Relaxed structures: Fm-3m SrSe(100) on P-3m1 CaMg2As2(0001)

5 cells of SrSe(100) on 6 of CaMg2As2(0001), with [011] along [11-20]; the film is strained by +1.9% and −1.9% in the plane and +0.2% along its normal. The learned potential PET-MAD placed the film on the substrate, for up to three pairs of terminations. DFT then relaxed up to 6 Å on each side of the interface, with the rest of the substrate held and the rest of the film rigid, and the same atoms of each slab alone.

The interface (36 As, 18 Ca, 36 Mg, 30 Se and 30 Sr atoms), relaxed in r2SCAN+rVV10:
150
Lattice="4.3354 0 0 0 22.5276 0 0 0 51.2" pbc="T T F"
Mg 2.165 1.256 6.866
Mg 4.333 5.011 6.866
Mg 2.165 8.765 6.866
Mg 4.333 12.52 6.866
Mg 2.165 16.274 6.866
Mg 4.333 20.029 6.866
As 4.334 2.506 7.485
As 2.166 6.261 7.485
As 4.334 10.015 7.485
As 2.166 13.77 7.485
As 4.334 17.525 7.485
As 2.166 21.279 7.485
Ca 0.004 0.004 9.319
Ca 2.171 3.759 9.319
Ca 0.004 7.513 9.319
Ca 2.171 11.268 9.319
Ca 0.004 15.023 9.319
Ca 2.171 18.777 9.319
As 2.168 1.251 11.067
As 0 5.006 11.067
As 2.168 8.76 11.067
As 0 12.515 11.067
As 2.168 16.269 11.067
As 0 20.024 11.067
Mg 0 2.503 11.885
Mg 2.168 6.258 11.885
Mg 0 10.012 11.885
Mg 2.168 13.767 11.885
Mg 0 17.521 11.885
Mg 2.168 21.276 11.885
Mg 2.168 1.252 13.787
Mg 0 5.006 13.787
Mg 2.168 8.761 13.787
Mg 0 12.515 13.787
Mg 2.168 16.27 13.787
Mg 0 20.024 13.787
As 0 2.503 14.606
As 2.168 6.258 14.606
As 0 10.012 14.606
As 2.168 13.767 14.606
As 0 17.521 14.606
As 2.168 21.276 14.606
Ca 0 0 16.386
Ca 2.168 3.755 16.386
Ca 0 7.509 16.386
Ca 2.168 11.264 16.386
Ca 0 15.018 16.386
Ca 2.168 18.773 16.386
As 2.168 1.252 18.166
As 0 5.006 18.166
As 2.168 8.761 18.166
As 0 12.515 18.166
As 2.168 16.27 18.166
As 0 20.024 18.166
Mg 0 2.503 18.985
Mg 2.168 6.258 18.985
Mg 0 10.012 18.985
Mg 2.168 13.767 18.985
Mg 0 17.521 18.985
Mg 2.168 21.276 18.985
Mg 2.168 1.252 20.887
Mg 0 5.006 20.887
Mg 2.168 8.761 20.887
Mg 0 12.515 20.887
Mg 2.168 16.27 20.887
Mg 0 20.024 20.887
As 0.002 2.525 21.653
As 2.173 6.26 21.735
As 2.181 13.777 21.75
As 4.324 17.5 21.687
As 2.163 21.264 21.657
As 4.334 10.015 21.755
Ca 4.307 0.08 23.255
Ca 2.122 18.702 23.369
Ca 2.212 3.736 23.484
Ca 0.066 15.042 23.537
Ca 0.009 7.46 23.587
Ca 2.162 11.275 23.578
As 1.975 1.229 25.042
As 0.069 20.132 24.994
As 0.235 4.748 25.447
Mg 2.248 21.312 25.35
As 1.989 8.643 25.503
As 0.261 12.61 25.503
As 1.857 16.509 25.487
Mg 4.102 2.163 26.03
Mg 3.951 17.902 26.097
Mg 2.459 6.057 26.163
Mg 4.096 10.061 26.185
Mg 2.511 14.07 26.184
Sr 1.162 21.468 28.617
Se 3.495 1.319 28.657
Sr 1.216 3.63 28.706
Se 3.439 19.072 28.669
Se 3.261 5.857 28.822
Sr 1.19 8.046 28.757
Se 3.393 10.217 28.828
Sr 1.117 12.385 28.777
Se 3.316 14.578 28.798
Sr 1.316 16.813 28.779
Se 1.227 21.478 31.749
Sr 3.393 1.236 31.795
Se 1.208 3.485 31.834
Sr 3.392 19.2 31.808
Sr 3.358 5.748 31.881
Se 1.193 7.986 31.885
Sr 3.368 10.214 31.901
Se 1.197 12.454 31.888
Sr 3.367 14.683 31.884
Se 1.212 16.947 31.869
Se 3.375 1.207 34.973
Sr 1.208 3.459 34.973
Se 3.375 5.712 34.973
Sr 1.208 7.965 34.973
Se 3.375 10.218 34.973
Sr 1.208 12.47 34.973
Se 3.375 14.723 34.973
Sr 1.208 16.976 34.973
Se 3.375 19.229 34.973
Sr 1.208 21.481 34.973
Sr 3.375 1.207 38.106
Se 1.208 3.459 38.106
Sr 3.375 5.712 38.106
Se 1.208 7.965 38.106
Sr 3.375 10.218 38.106
Se 1.208 12.47 38.106
Sr 3.375 14.723 38.106
Se 1.208 16.976 38.106
Sr 3.375 19.229 38.106
Se 1.208 21.481 38.106
Se 3.376 1.21 41.215
Sr 1.212 3.464 41.241
Se 3.376 5.716 41.215
Sr 1.212 7.97 41.241
Se 3.376 10.221 41.215
Sr 1.212 12.475 41.241
Se 3.376 14.727 41.215
Sr 1.212 16.981 41.241
Se 3.376 19.233 41.215
Sr 1.212 21.486 41.241
Sr 3.378 1.21 44.277
Sr 3.378 5.715 44.277
Sr 3.378 10.221 44.277
Sr 3.378 14.726 44.277
Sr 3.378 19.232 44.277
Se 1.21 3.463 44.359
Se 1.21 7.968 44.359
Se 1.21 12.474 44.359
Se 1.21 16.979 44.359
Se 1.21 21.485 44.359

The strained slab of Fm-3m SrSe(100) alone (30 Se and 30 Sr atoms), relaxed in r2SCAN+rVV10:
60
Lattice="4.3354 0 0 0 22.5276 0 0 0 28.8" pbc="T T F"
Se 3.38 1.213 6.582
Se 3.378 5.719 6.582
Se 3.378 10.225 6.581
Se 3.378 14.73 6.581
Se 3.381 19.234 6.581
Sr 1.213 3.465 6.663
Sr 1.212 7.971 6.663
Sr 1.212 12.477 6.662
Sr 1.208 16.983 6.662
Sr 1.216 21.487 6.662
Sr 3.38 1.212 9.696
Se 1.209 3.466 9.723
Sr 3.378 5.718 9.696
Se 1.209 7.973 9.724
Sr 3.377 10.224 9.697
Se 1.208 12.478 9.724
Sr 3.378 14.728 9.697
Se 1.209 16.982 9.723
Sr 3.379 19.234 9.697
Se 1.21 21.488 9.723
Se 3.377 1.211 12.833
Sr 1.209 3.463 12.833
Se 3.377 5.716 12.833
Sr 1.209 7.969 12.833
Se 3.377 10.222 12.833
Sr 1.209 12.474 12.833
Se 3.377 14.727 12.833
Sr 1.209 16.98 12.833
Se 3.377 19.233 12.833
Sr 1.209 21.485 12.833
Sr 3.377 1.211 15.966
Se 1.209 3.463 15.966
Sr 3.377 5.716 15.966
Se 1.209 7.969 15.966
Sr 3.377 10.222 15.966
Se 1.209 12.474 15.966
Sr 3.377 14.727 15.966
Se 1.209 16.98 15.966
Sr 3.377 19.233 15.966
Se 1.209 21.485 15.966
Se 3.378 1.214 19.075
Sr 1.214 3.468 19.101
Se 3.378 5.72 19.075
Sr 1.214 7.974 19.101
Se 3.378 10.225 19.075
Sr 1.214 12.479 19.101
Se 3.378 14.731 19.075
Sr 1.214 16.985 19.101
Se 3.378 19.236 19.075
Sr 1.214 21.49 19.101
Sr 3.38 1.214 22.137
Sr 3.38 5.719 22.137
Sr 3.38 10.225 22.137
Sr 3.38 14.73 22.137
Sr 3.38 19.236 22.137
Se 1.211 3.467 22.219
Se 1.211 7.972 22.219
Se 1.211 12.478 22.219
Se 1.211 16.983 22.219
Se 1.211 21.489 22.219
